Relaxed point defects in ZnSnIn2Ga4N8 (P-4)

Each is one defect in a periodic cell, named by the atoms that it adds and removes. Nearby atoms may have rearranged, and its site needn't be the most stable one. Unless it was free, the lattice is the bulk crystal's, which may come from another functional.

One Ga vacancy (Ga19In10N40Sn5Zn5, net moment 1 μB), relaxed in r2SCAN:
79
Lattice="4.7221 0 -9.2424 -4.7221 9.4441 0 14.1662 -14.1662 9.2424" pbc="T T T"
N 1.347 5.877 -8.165
N 3.418 3.607 -8.142
In 4.705 2.386 -7.018
Ga 2.375 4.745 -7.021
N 8.256 -3.63 -5.784
N 5.973 -1.052 -5.815
N 3.514 1.062 -5.759
N 1.209 3.696 -5.773
Ga 4.78 0.033 -4.658
Ga 9.444 -4.72 -4.61
Sn 7.111 -2.332 -4.632
Sn 2.405 2.41 -4.609
Ga 0.03 4.737 -4.614
N 5.879 1.134 -3.613
N 3.623 3.607 -3.562
N 3.701 -1.18 -3.507
N 8.43 -1.197 -3.495
N 1.066 5.97 -3.5
N 10.522 -3.553 -3.444
In 2.304 -0.051 -2.295
Ga 9.474 -2.351 -2.249
Ga 4.751 -2.348 -2.246
In 7.064 0.066 -2.239
Ga -0.035 2.356 -2.222
In 2.411 4.711 -2.237
In 11.621 -4.918 -1.962
N 3.463 1.521 -1.175
N 4.634 1.607 -1.194
N 15.312 -10.743 -1.113
N 13.053 -8.115 -1.117
N 8.334 -3.399 -1.129
N 5.923 -1.328 -1.139
N 1.093 3.47 -1.137
N -1.122 6.079 -1.125
Ga 16.549 -11.792 -0.019
Zn 14.187 -9.437 -0.012
Ga 11.912 -7.039 -0.001
Ga 7.13 -2.365 -0.012
Zn -0.008 0.054 -0.017
Zn -0.019 4.778 -0.001
Ga -2.333 7.115 -0.012
Zn 9.419 -4.577 0.053
Ga 2.193 2.577 0.117
Zn 5.014 -0.203 0.187
N 10.835 -8.255 1.114
N 8.176 -5.794 1.09
N 12.888 -5.82 1.141
N 6.063 -3.568 1.099
N 10.774 -3.563 1.12
N 3.465 -1.079 1.073
N 8.146 -1.116 1.1
N 1.334 1.182 1.103
In 9.474 -7.051 2.186
In 14.212 -7.075 2.178
Ga 11.816 -4.696 2.248
In 4.747 -2.358 2.209
In 9.461 -2.323 2.211
Ga 2.408 0.044 2.219
Ga 11.865 -9.433 2.261
Ga 7.098 -4.674 2.256
N 12.992 -8.368 3.491
N 5.956 -5.743 3.466
N 10.655 -5.746 3.502
N 8.252 -3.641 3.5
N 5.969 -1.043 3.5
N 3.57 1.091 3.452
Sn 7.083 -7.065 4.629
Sn 11.825 -7.068 4.606
Ga 4.739 0.022 4.611
Ga 9.418 -4.707 4.652
Sn 7.086 -2.379 4.678
N 15.226 -12.922 5.75
N 13.126 -10.63 5.757
N 10.514 -8.207 5.751
N 8.368 -5.899 5.789
Ga 9.441 -7.052 6.997
In 11.814 -9.42 7.059
N 10.581 -6.008 8.146
N 8.274 -3.428 8.107
